Relaxed structures from a DFT study of Y on Al's site in Al2O3 (R-3c)

They can include metastable forms and reference structures, such as a clean host or a free molecule. Learned potentials proposed many of the starting structures, and made any amorphous part.

A periodic cell (Al75O114Y, charge +1, net moment 1 μB), relaxed in HSE06:
190
Lattice="4.7529 10.9763 -4.3267 7.1293 -9.6043 -4.3267 -11.8822 -1.372 -4.3267" pbc="T T T"
O -0.732 -1.482 -11.904
O 1.659 0.109 -11.897
O -0.908 1.359 -11.912
Al 0.021 -0.015 -11.066
Al -0.002 -2.747 -10.58
Al -2.292 1.385 -10.633
Al 2.375 1.373 -10.578
O -1.634 -5.382 -9.738
O -3.795 -4.155 -9.739
O 0.92 -4.11 -9.732
O -1.65 -2.859 -9.743
O 3.105 -2.847 -9.723
O 0.716 -1.262 -9.749
O 5.474 -1.264 -9.732
O -4.039 -1.239 -9.747
O -1.467 0.001 -9.744
O 3.296 0.001 -9.722
O 0.72 1.261 -9.745
O 5.48 1.251 -9.721
O 3.115 2.84 -9.712
O -1.647 2.855 -9.737
O -3.833 4.135 -9.722
O 0.928 4.11 -9.732
O -1.646 5.375 -9.731
O -3.905 1.377 -9.558
Al -4.757 -5.507 -8.892
Al 0 -5.486 -8.888
Al -2.374 -1.387 -8.899
Al 2.353 -1.367 -8.902
Al 7.123 -1.41 -8.917
Al 0.008 2.743 -8.891
Al 4.777 2.754 -8.924
Al -2.373 6.871 -8.899
Al -4.796 2.853 -8.825
Al -4.739 -8.235 -8.415
Al -2.379 -4.128 -8.412
Al 2.372 -4.117 -8.414
Al -0.02 0.003 -8.425
Al 4.727 -0.017 -8.439
Al 9.516 -0.014 -8.427
Al -2.367 4.136 -8.414
Al 2.379 4.119 -8.419
Al -4.748 8.232 -8.418
Al -4.684 0.043 -8.304
O -0.92 -9.606 -7.561
O -3.099 -8.349 -7.563
O -5.476 -6.766 -7.559
O -0.727 -6.75 -7.56
O -3.294 -5.498 -7.57
O 1.454 -5.484 -7.575
O -5.469 -4.247 -7.56
O -0.735 -4.233 -7.574
O 4.02 -4.24 -7.579
O 6.423 -2.664 -7.615
O -3.107 -2.631 -7.582
O 1.633 -2.636 -7.576
O -0.929 -1.377 -7.582
O 8.587 -1.378 -7.572
O -3.065 -0.1 -7.552
O 1.622 -0.115 -7.615
O -0.731 1.493 -7.579
O 8.783 1.493 -7.56
O -3.294 2.753 -7.57
O 1.461 2.75 -7.572
O 6.242 2.763 -7.629
O -5.499 4.033 -7.555
O -0.724 4.009 -7.575
O 4.044 4.022 -7.581
O 8.784 3.995 -7.563
O -7.857 5.61 -7.576
O -3.106 5.603 -7.565
O 1.655 5.598 -7.578
O -5.676 6.868 -7.568
O -0.922 6.863 -7.573
O -3.104 8.12 -7.569
O 3.842 -1.362 -7.518
O -5.601 -1.321 -7.511
O 6.348 -0.144 -7.525
O 4.067 1.447 -7.472
O -5.479 1.521 -7.534
Al 7.138 1.32 -6.869
Al -7.127 -6.858 -6.726
Al -2.374 -6.862 -6.731
Al 2.367 -6.861 -6.741
Al -0.03 -2.754 -6.734
Al 4.78 -2.803 -6.738
Al 9.529 -2.766 -6.729
Al -4.744 -2.748 -6.716
Al -7.147 1.387 -6.702
Al -2.356 1.384 -6.704
Al 2.317 1.368 -6.728
Al -4.754 5.506 -6.722
Al 0.006 5.497 -6.74
Al 4.762 5.54 -6.737
Al -2.377 9.599 -6.743
Al 2.377 -9.608 -6.255
Al -0.003 -5.486 -6.252
Al 4.747 -5.522 -6.253
Al -7.131 -1.369 -6.279
Al 2.304 -1.418 -6.276
Al 7.205 -1.445 -6.276
Al 4.769 2.869 -6.302
Al -2.377 6.854 -6.254
Al 2.376 6.862 -6.258
Al 7.133 6.875 -6.251
Al -4.746 -5.493 -6.248
Al -2.372 -1.373 -6.239
Al -9.511 2.745 -6.242
Al -4.763 2.744 -6.207
Al -0.021 2.772 -6.247
O 5.994 1.737 -5.466
O 3.11 -8.122 -5.416
O 0.925 -6.853 -5.424
O 5.677 -6.877 -5.411
O -1.647 -5.606 -5.406
O 3.099 -5.602 -5.41
O 7.856 -5.608 -5.405
O 5.471 -4.095 -5.395
O -8.781 -4.007 -5.396
O -4.023 -4.008 -5.407
O 0.724 -4.004 -5.414
O -1.47 -2.755 -5.415
O -6.2 -2.738 -5.408
O 3.304 -2.737 -5.407
O 5.626 -1.737 -5.445
O -8.776 -1.487 -5.408
O -4.009 -1.486 -5.389
O 0.679 -1.497 -5.418
O -6.409 0.117 -5.399
O -1.653 0.116 -5.401
O 2.804 0.106 -5.434
O -8.591 1.389 -5.385
O -3.834 1.37 -5.399
O 0.855 1.433 -5.389
O -6.406 2.638 -5.39
O -1.667 2.641 -5.414
O 3.148 2.614 -5.397
O -4.028 4.231 -5.409
O 0.741 4.234 -5.414
O 5.493 4.295 -5.413
O -1.453 5.481 -5.419
O 3.3 5.492 -5.415
O 0.735 6.742 -5.426
O 5.479 6.774 -5.414
O 3.1 8.344 -5.408
O 0.904 9.604 -5.38
Y 4.791 0.068 -4.897
Al 4.757 -8.232 -4.599
Al -2.381 -4.12 -4.57
Al 2.371 -4.107 -4.57
Al -9.5 -0.004 -4.57
Al -4.761 -0.007 -4.566
Al -0.011 0.007 -4.568
Al -2.379 4.12 -4.568
Al 2.389 4.115 -4.563
Al 4.758 8.247 -4.571
Al 2.393 -6.834 -4.111
Al 4.764 -2.794 -4.064
Al -4.752 -2.743 -4.086
Al -0.006 -2.735 -4.093
Al -7.134 1.371 -4.075
Al -2.383 1.367 -4.074
Al 2.314 1.388 -4.051
Al 0.012 5.461 -4.102
Al 4.731 5.513 -4.087
O 1.651 -5.367 -3.251
O -0.925 -4.104 -3.251
O 1.647 -2.851 -3.251
O -0.924 4.103 -3.256
O 1.658 5.374 -3.251
O 3.827 -4.133 -3.238
O -3.108 -2.857 -3.239
O -5.48 -1.263 -3.237
O -0.737 -1.261 -3.245
O 4.036 -1.312 -3.211
O -3.303 -0.005 -3.235
O 1.431 0 -3.231
O -5.485 1.255 -3.239
O -0.741 1.259 -3.233
O 3.969 1.307 -3.193
O -3.112 2.851 -3.244
O 1.637 2.873 -3.238
O 3.835 4.128 -3.245
Al -2.377 -1.376 -2.41
Al 2.382 -1.373 -2.403
Al -0.007 2.742 -2.4
Al -0.002 -0.003 -1.922
O 0.921 -1.368 -1.08
O -1.657 -0.121 -1.078
O 0.73 1.482 -1.079

A periodic cell (Al75O114Y), relaxed in HSE06:
190
Lattice="4.7529 10.9763 -4.3267 7.1293 -9.6043 -4.3267 -11.8822 -1.372 -4.3267" pbc="T T T"
O -0.73 -1.487 -11.904
O 1.654 0.108 -11.895
O -0.914 1.365 -11.897
Al 0.008 -0.01 -11.063
Al 0.001 -2.746 -10.582
Al -2.335 1.385 -10.576
Al 2.375 1.373 -10.576
O 0.723 -1.266 -9.75
O -1.632 -5.386 -9.741
O -3.792 -4.153 -9.745
O 0.921 -4.113 -9.735
O -1.647 -2.86 -9.741
O 3.107 -2.844 -9.72
O -4.04 -1.26 -9.728
O 5.477 -1.258 -9.723
O -1.451 -0.011 -9.74
O 3.3 0.002 -9.723
O -3.93 1.302 -9.716
O 0.724 1.262 -9.742
O 5.48 1.257 -9.723
O 3.112 2.847 -9.72
O -1.63 2.87 -9.736
O -3.824 4.122 -9.732
O 0.93 4.116 -9.733
O -1.646 5.381 -9.731
Al -4.751 -5.507 -8.896
Al 0.005 -5.492 -8.896
Al -2.379 -1.382 -8.893
Al 2.359 -1.361 -8.905
Al 7.127 -1.392 -8.905
Al 0.006 2.747 -8.894
Al -4.739 2.755 -8.896
Al 4.77 2.753 -8.905
Al -2.375 6.868 -8.896
Al -4.747 -8.24 -8.41
Al -2.377 -4.127 -8.417
Al 2.372 -4.117 -8.419
Al -4.701 0.049 -8.383
Al -0.024 0.001 -8.429
Al 4.752 0 -8.416
Al 9.508 -0.003 -8.419
Al -2.374 4.126 -8.41
Al 2.376 4.12 -8.419
Al -4.75 8.23 -8.412
O -0.921 -9.606 -7.562
O -3.101 -8.349 -7.564
O -5.471 -6.762 -7.561
O -0.726 -6.75 -7.567
O -3.29 -5.498 -7.573
O 1.453 -5.486 -7.577
O -5.465 -4.25 -7.557
O -0.733 -4.234 -7.577
O 4.019 -4.238 -7.576
O 6.423 -2.658 -7.618
O -3.104 -2.638 -7.576
O 1.634 -2.637 -7.575
O -0.93 -1.378 -7.579
O 8.595 -1.382 -7.575
O -3.08 -0.105 -7.562
O 1.615 -0.118 -7.618
O -5.47 1.509 -7.557
O -0.736 1.493 -7.581
O 8.789 1.484 -7.577
O -3.292 2.76 -7.561
O 1.448 2.754 -7.577
O 6.218 2.776 -7.618
O -5.477 4.017 -7.573
O -0.727 4.015 -7.57
O 4.027 4.019 -7.575
O 8.789 4.007 -7.581
O -7.85 5.599 -7.577
O -3.103 5.606 -7.564
O 1.651 5.6 -7.577
O -5.674 6.863 -7.566
O -0.921 6.867 -7.568
O -3.104 8.122 -7.562
O 3.848 -1.354 -7.507
O -5.606 -1.325 -7.51
O 6.377 -0.106 -7.507
O 4.031 1.46 -7.507
Al -7.122 -6.869 -6.723
Al -2.374 -6.863 -6.732
Al 2.363 -6.863 -6.737
Al -0.033 -2.756 -6.733
Al 4.786 -2.805 -6.736
Al 9.531 -2.767 -6.733
Al -4.746 -2.74 -6.72
Al -7.137 1.376 -6.72
Al -2.374 1.384 -6.723
Al 2.307 1.373 -6.736
Al 7.164 1.431 -6.736
Al -4.753 5.492 -6.732
Al 0.004 5.5 -6.737
Al 4.759 5.522 -6.733
Al -2.377 9.604 -6.732
Al -0.003 -5.488 -6.255
Al -7.13 -1.372 -6.279
Al 2.297 -1.417 -6.281
Al 7.207 -1.418 -6.281
Al 4.753 2.835 -6.281
Al 2.377 6.863 -6.255
Al 2.377 -9.604 -6.249
Al -4.748 -5.491 -6.248
Al 4.743 -5.531 -6.249
Al -2.38 -1.369 -6.245
Al -9.508 2.74 -6.245
Al -4.754 2.75 -6.248
Al -0.033 2.774 -6.249
Al -2.377 6.859 -6.249
Al 7.133 6.861 -6.245
O 3.107 -8.119 -5.416
O 0.918 -6.854 -5.424
O 5.676 -6.884 -5.41
O -1.647 -5.602 -5.408
O 3.091 -5.599 -5.414
O 7.858 -5.61 -5.405
O 5.468 -4.109 -5.39
O -8.788 -4.017 -5.386
O -4.024 -4.007 -5.405
O 0.722 -4.004 -5.415
O -1.473 -2.754 -5.415
O -6.201 -2.739 -5.401
O 3.304 -2.732 -5.401
O 5.643 -1.768 -5.442
O -8.778 -1.493 -5.401
O -4.011 -1.486 -5.386
O 0.675 -1.5 -5.418
O -6.41 0.116 -5.401
O -1.659 0.116 -5.405
O 2.776 0.113 -5.442
O -8.591 1.386 -5.386
O -3.838 1.373 -5.404
O 0.836 1.434 -5.39
O 5.838 1.655 -5.442
O -6.401 2.635 -5.405
O -1.672 2.642 -5.41
O 3.11 2.62 -5.401
O -4.03 4.236 -5.407
O 0.734 4.238 -5.414
O 5.492 4.281 -5.418
O -1.456 5.484 -5.416
O 3.299 5.492 -5.415
O 0.734 6.748 -5.424
O 5.48 6.768 -5.415
O 3.1 8.343 -5.408
O 0.909 9.601 -5.393
Y 4.752 0 -4.877
Al 4.751 -8.239 -4.568
Al -2.383 -4.119 -4.569
Al 2.368 -4.109 -4.566
Al -9.501 -0.006 -4.569
Al -4.761 -0.002 -4.569
Al -0.018 0.007 -4.569
Al -2.383 4.12 -4.568
Al 2.385 4.12 -4.566
Al 4.753 8.239 -4.569
Al 2.389 -6.841 -4.102
Al 4.768 -2.814 -4.056
Al -4.753 -2.74 -4.085
Al -0.01 -2.738 -4.091
Al -7.134 1.37 -4.085
Al -2.387 1.37 -4.083
Al 2.307 1.393 -4.056
Al 0.01 5.467 -4.102
Al 4.762 5.493 -4.091
O 1.647 -5.367 -3.252
O -0.925 -4.109 -3.25
O -0.926 4.105 -3.254
O 1.657 5.373 -3.252
O 3.825 -4.141 -3.236
O -3.108 -2.857 -3.24
O 1.643 -2.854 -3.25
O -5.483 -1.26 -3.236
O -0.741 -1.263 -3.246
O 4.031 -1.343 -3.183
O -3.304 -0.001 -3.237
O 1.427 -0.003 -3.23
O -5.487 1.257 -3.241
O -0.745 1.258 -3.234
O 3.95 1.296 -3.183
O -3.115 2.852 -3.244
O 1.63 2.874 -3.236
O 3.835 4.119 -3.25
Al -2.381 -1.374 -2.405
Al 2.376 -1.38 -2.393
Al -0.012 2.741 -2.397
Al -0.006 -0.003 -1.921
O 0.917 -1.372 -1.079
O -1.654 -0.12 -1.08
O 0.729 1.478 -1.077

A periodic cell (Al75O114Y, charge +1, net moment 1 μB), relaxed in DD-r2SCAN (32.2% exact exchange):
190
Lattice="4.7188 10.8976 -4.2966 7.0782 -9.5354 -4.2966 -11.797 -1.3622 -4.2966" pbc="T T T"
O -0.728 -1.47 -11.819
O 1.648 0.107 -11.813
O -0.897 1.347 -11.832
Al 0.025 -0.018 -10.987
Al -2.258 1.379 -10.567
Al -0.003 -2.727 -10.505
Al 2.359 1.364 -10.504
O -1.622 -5.345 -9.668
O -3.768 -4.127 -9.669
O 0.911 -4.079 -9.66
O -1.639 -2.838 -9.673
O 3.083 -2.825 -9.652
O 0.71 -1.254 -9.68
O 5.433 -1.257 -9.663
O -4.009 -1.23 -9.681
O -1.455 0.002 -9.676
O 3.27 0 -9.652
O 0.715 1.253 -9.677
O -1.631 2.836 -9.669
O -3.807 4.109 -9.651
O 0.922 4.081 -9.662
O -1.634 5.338 -9.661
O 5.441 1.242 -9.65
O 3.094 2.818 -9.641
O -3.839 1.391 -9.473
Al 7.07 -1.402 -8.852
Al 4.742 2.734 -8.855
Al -4.724 -5.469 -8.827
Al -0.001 -5.446 -8.823
Al -2.359 -1.375 -8.836
Al 2.334 -1.358 -8.837
Al 0.009 2.725 -8.826
Al -2.357 6.822 -8.835
Al -4.765 2.848 -8.749
Al -4.703 -8.175 -8.358
Al -2.363 -4.098 -8.352
Al 2.354 -4.088 -8.353
Al -0.022 0.004 -8.366
Al 4.689 -0.019 -8.382
Al 9.446 -0.014 -8.366
Al -2.349 4.107 -8.352
Al 2.364 4.089 -8.358
Al -4.714 8.172 -8.36
Al -4.663 0.039 -8.248
O 6.377 -2.649 -7.56
O 1.608 -0.114 -7.561
O 6.201 2.742 -7.575
O -0.913 -9.538 -7.506
O -3.076 -8.288 -7.509
O -5.436 -6.719 -7.505
O -0.722 -6.703 -7.505
O -3.269 -5.459 -7.515
O 1.443 -5.445 -7.52
O -5.43 -4.218 -7.505
O -0.731 -4.202 -7.519
O 3.99 -4.21 -7.524
O -3.088 -2.612 -7.529
O 1.619 -2.618 -7.521
O -0.924 -1.365 -7.528
O 3.815 -1.352 -7.459
O 8.525 -1.368 -7.517
O -5.564 -1.315 -7.461
O 6.296 -0.15 -7.471
O -3.05 -0.096 -7.503
O -5.439 1.513 -7.481
O -0.728 1.483 -7.525
O 8.716 1.485 -7.501
O -3.272 2.737 -7.515
O 1.451 2.73 -7.518
O -5.464 4.01 -7.496
O -0.719 3.982 -7.52
O 4.016 3.989 -7.523
O 8.723 3.967 -7.507
O -7.803 5.571 -7.521
O -3.085 5.563 -7.509
O 1.643 5.557 -7.522
O -5.635 6.82 -7.513
O -0.915 6.814 -7.519
O -3.083 8.062 -7.514
O 4.04 1.431 -7.413
Al 7.077 1.3 -6.827
Al -7.075 -6.807 -6.675
Al -2.357 -6.813 -6.681
Al 2.348 -6.812 -6.692
Al 4.746 -2.785 -6.687
Al -4.713 -2.729 -6.668
Al -0.032 -2.734 -6.684
Al 9.46 -2.747 -6.679
Al -7.096 1.376 -6.654
Al -2.343 1.376 -6.657
Al 2.298 1.359 -6.678
Al -4.721 5.47 -6.67
Al 0.006 5.458 -6.69
Al 4.727 5.499 -6.687
Al -2.361 9.53 -6.695
Al 2.358 -9.539 -6.211
Al -4.712 -5.454 -6.203
Al 4.712 -5.484 -6.208
Al -0.003 -5.447 -6.207
Al -7.082 -1.361 -6.243
Al -2.358 -1.362 -6.197
Al 2.283 -1.409 -6.23
Al 7.154 -1.44 -6.23
Al -9.443 2.725 -6.198
Al -4.729 2.726 -6.16
Al -0.024 2.752 -6.203
Al 4.744 2.844 -6.249
Al -2.361 6.804 -6.21
Al 2.359 6.812 -6.213
Al 7.081 6.827 -6.207
O 3.088 -8.065 -5.377
O 0.917 -6.805 -5.384
O 5.635 -6.829 -5.372
O -1.634 -5.566 -5.365
O 3.076 -5.561 -5.37
O 7.8 -5.568 -5.366
O 5.431 -4.07 -5.355
O -8.719 -3.979 -5.357
O -3.995 -3.98 -5.367
O 0.718 -3.976 -5.374
O -6.158 -2.718 -5.37
O -1.463 -2.736 -5.376
O 3.279 -2.718 -5.367
O 5.591 -1.732 -5.403
O -8.713 -1.475 -5.37
O -3.982 -1.474 -5.352
O 0.67 -1.487 -5.38
O -6.364 0.115 -5.362
O -1.644 0.115 -5.363
O 2.77 0.103 -5.393
O -3.809 1.36 -5.36
O 5.963 1.728 -5.426
O -6.36 2.62 -5.35
O -1.657 2.623 -5.374
O 3.127 2.593 -5.357
O -4 4.202 -5.367
O 0.736 4.202 -5.375
O 5.457 4.266 -5.371
O -1.443 5.441 -5.38
O 3.275 5.452 -5.376
O 0.73 6.694 -5.386
O 5.438 6.727 -5.374
O 3.076 8.283 -5.368
O -8.531 1.378 -5.347
O 0.843 1.425 -5.349
O 0.894 9.535 -5.338
Y 4.753 0.07 -4.886
Al 4.722 -8.173 -4.568
Al -2.365 -4.091 -4.536
Al 2.354 -4.078 -4.535
Al -9.431 -0.005 -4.537
Al -4.729 -0.007 -4.532
Al -0.013 0.008 -4.534
Al -2.363 4.091 -4.533
Al 2.372 4.083 -4.53
Al 4.723 8.189 -4.536
Al 2.377 -6.784 -4.081
Al -4.719 -2.724 -4.057
Al -0.008 -2.716 -4.063
Al 0.012 5.419 -4.073
Al 4.693 5.476 -4.057
Al 4.729 -2.772 -4.033
Al -7.084 1.361 -4.047
Al -2.368 1.357 -4.045
Al 2.296 1.376 -4.022
O 1.639 -5.33 -3.226
O -0.918 -4.076 -3.226
O 3.799 -4.104 -3.213
O -3.088 -2.836 -3.214
O 1.633 -2.83 -3.227
O -5.442 -1.255 -3.212
O -0.735 -1.254 -3.221
O 4.003 -1.304 -3.189
O -3.28 -0.005 -3.21
O 1.418 -0.001 -3.206
O -5.447 1.246 -3.214
O -0.739 1.25 -3.208
O 3.94 1.299 -3.172
O -3.092 2.829 -3.22
O 1.625 2.852 -3.215
O -0.917 4.072 -3.232
O 3.808 4.098 -3.221
O 1.645 5.336 -3.227
Al -2.362 -1.367 -2.391
Al 2.364 -1.362 -2.385
Al -0.008 2.722 -2.382
Al -0.003 -0.003 -1.908
O 0.912 -1.358 -1.07
O -1.647 -0.12 -1.068
O 0.725 1.47 -1.07

A periodic cell (Al75O114Y), relaxed in DD-r2SCAN (32.2% exact exchange):
190
Lattice="4.7188 10.8976 -4.2966 7.0782 -9.5354 -4.2966 -11.797 -1.3622 -4.2966" pbc="T T T"
O -0.725 -1.476 -11.82
O 1.642 0.106 -11.811
O -0.906 1.355 -11.813
Al 0.008 -0.01 -10.985
Al 0.001 -2.727 -10.508
Al -2.317 1.376 -10.502
Al 2.358 1.363 -10.502
O -1.619 -5.349 -9.673
O -3.764 -4.125 -9.676
O 0.914 -4.083 -9.666
O -1.635 -2.839 -9.672
O 3.085 -2.822 -9.65
O -4.012 -1.251 -9.659
O 0.718 -1.257 -9.681
O 5.438 -1.25 -9.652
O -1.441 -0.011 -9.672
O 3.276 0.002 -9.652
O 5.441 1.248 -9.652
O 0.719 1.254 -9.673
O -1.617 2.85 -9.668
O 3.09 2.825 -9.65
O -3.797 4.094 -9.663
O 0.923 4.086 -9.664
O -1.634 5.344 -9.661
O -3.898 1.295 -9.647
Al -4.717 -5.468 -8.832
Al 0.005 -5.453 -8.832
Al -2.362 -1.372 -8.829
Al 2.341 -1.351 -8.84
Al 7.076 -1.383 -8.84
Al -4.704 2.736 -8.832
Al 0.006 2.727 -8.83
Al 4.736 2.734 -8.84
Al -2.358 6.819 -8.832
Al -4.712 -8.181 -8.351
Al -2.36 -4.098 -8.358
Al 2.355 -4.088 -8.36
Al -0.025 0.002 -8.37
Al 4.718 0 -8.357
Al 9.44 -0.002 -8.36
Al -2.357 4.097 -8.351
Al 2.359 4.09 -8.36
Al -4.715 8.171 -8.353
Al -4.668 0.05 -8.324
O 6.377 -2.64 -7.564
O 1.603 -0.117 -7.564
O 6.175 2.756 -7.564
O -0.914 -9.537 -7.508
O -3.078 -8.289 -7.51
O -5.432 -6.715 -7.506
O -0.721 -6.703 -7.512
O -3.265 -5.459 -7.519
O 1.443 -5.446 -7.523
O -5.425 -4.221 -7.502
O -0.728 -4.204 -7.523
O 3.99 -4.207 -7.522
O -3.082 -2.62 -7.523
O 1.622 -2.619 -7.521
O -0.923 -1.368 -7.525
O 8.534 -1.372 -7.521
O -5.566 -1.316 -7.46
O -3.058 -0.103 -7.509
O -5.431 1.499 -7.502
O -0.732 1.482 -7.527
O 8.726 1.473 -7.522
O -3.267 2.741 -7.506
O 1.438 2.734 -7.522
O -5.438 3.99 -7.519
O -0.722 3.987 -7.516
O 3.998 3.99 -7.521
O 8.726 3.979 -7.527
O -7.794 5.558 -7.523
O -3.081 5.566 -7.51
O 1.639 5.56 -7.523
O -5.632 6.814 -7.512
O -0.914 6.818 -7.514
O -3.082 8.065 -7.508
O 3.823 -1.342 -7.447
O 6.328 -0.104 -7.447
O 4.003 1.446 -7.447
Al -7.07 -6.819 -6.675
Al -2.356 -6.814 -6.683
Al 2.346 -6.814 -6.688
Al 4.753 -2.787 -6.686
Al -4.713 -2.721 -6.672
Al -0.034 -2.736 -6.684
Al 9.463 -2.747 -6.684
Al -7.085 1.366 -6.672
Al -2.357 1.374 -6.675
Al 2.287 1.363 -6.686
Al 7.114 1.424 -6.686
Al -4.719 5.454 -6.683
Al 0.003 5.461 -6.688
Al 4.725 5.483 -6.684
Al -2.36 9.535 -6.683
Al 2.359 -9.535 -6.205
Al -4.714 -5.452 -6.204
Al 4.708 -5.493 -6.205
Al -0.003 -5.449 -6.211
Al -7.079 -1.362 -6.24
Al -2.364 -1.359 -6.201
Al 2.278 -1.407 -6.236
Al 7.157 -1.41 -6.236
Al -9.439 2.719 -6.201
Al -4.72 2.731 -6.204
Al -0.034 2.755 -6.205
Al 4.719 2.817 -6.236
Al -2.36 6.811 -6.205
Al 2.36 6.813 -6.211
Al 7.082 6.813 -6.201
O 3.085 -8.061 -5.377
O 0.91 -6.804 -5.385
O 5.635 -6.836 -5.371
O -1.635 -5.562 -5.369
O 3.069 -5.558 -5.375
O 7.802 -5.57 -5.366
O 5.429 -4.084 -5.35
O -3.995 -3.979 -5.366
O 0.718 -3.976 -5.376
O -6.158 -2.719 -5.363
O -1.464 -2.735 -5.376
O 3.28 -2.712 -5.362
O 5.608 -1.763 -5.4
O -8.714 -1.481 -5.363
O 0.668 -1.489 -5.379
O -6.364 0.114 -5.363
O -1.648 0.114 -5.366
O 2.746 0.11 -5.4
O -3.812 1.363 -5.365
O 0.826 1.426 -5.35
O 5.799 1.653 -5.4
O -6.354 2.617 -5.366
O -1.66 2.624 -5.371
O 3.089 2.601 -5.362
O -4.001 4.205 -5.367
O 0.729 4.207 -5.375
O 5.453 4.252 -5.379
O -1.446 5.445 -5.377
O 3.275 5.453 -5.376
O 0.729 6.7 -5.384
O 5.44 6.721 -5.376
O 3.078 8.282 -5.369
O 0.9 9.533 -5.353
O -8.724 -3.988 -5.348
O -3.982 -1.474 -5.348
O -8.53 1.376 -5.348
Y 4.718 0 -4.861
Al 4.717 -8.18 -4.534
Al -2.366 -4.089 -4.535
Al 2.351 -4.08 -4.532
Al -9.433 -0.006 -4.535
Al -4.728 -0.002 -4.535
Al -0.019 0.008 -4.535
Al -2.366 4.091 -4.534
Al 2.368 4.089 -4.532
Al 4.719 8.18 -4.535
Al 2.372 -6.791 -4.073
Al -4.72 -2.72 -4.057
Al -0.01 -2.719 -4.062
Al -7.083 1.36 -4.057
Al -2.371 1.36 -4.054
Al 0.01 5.427 -4.073
Al 4.728 5.454 -4.062
Al 4.735 -2.794 -4.027
Al 2.29 1.382 -4.027
O 1.635 -5.329 -3.228
O -0.918 -4.079 -3.226
O 3.798 -4.111 -3.212
O -3.086 -2.836 -3.216
O 1.631 -2.832 -3.226
O -5.444 -1.252 -3.211
O -0.737 -1.255 -3.222
O 4.001 -1.333 -3.163
O -3.281 -0.002 -3.213
O 1.416 -0.003 -3.206
O -5.449 1.248 -3.217
O -0.741 1.25 -3.21
O 3.922 1.288 -3.163
O -3.093 2.831 -3.22
O 1.618 2.853 -3.212
O -0.919 4.075 -3.231
O 3.809 4.09 -3.226
O 1.645 5.335 -3.228
Al -2.365 -1.364 -2.386
Al 2.358 -1.369 -2.375
Al -0.012 2.721 -2.378
Al -0.006 -0.004 -1.907
O 0.91 -1.362 -1.07
O -1.643 -0.118 -1.071
O 0.725 1.467 -1.068
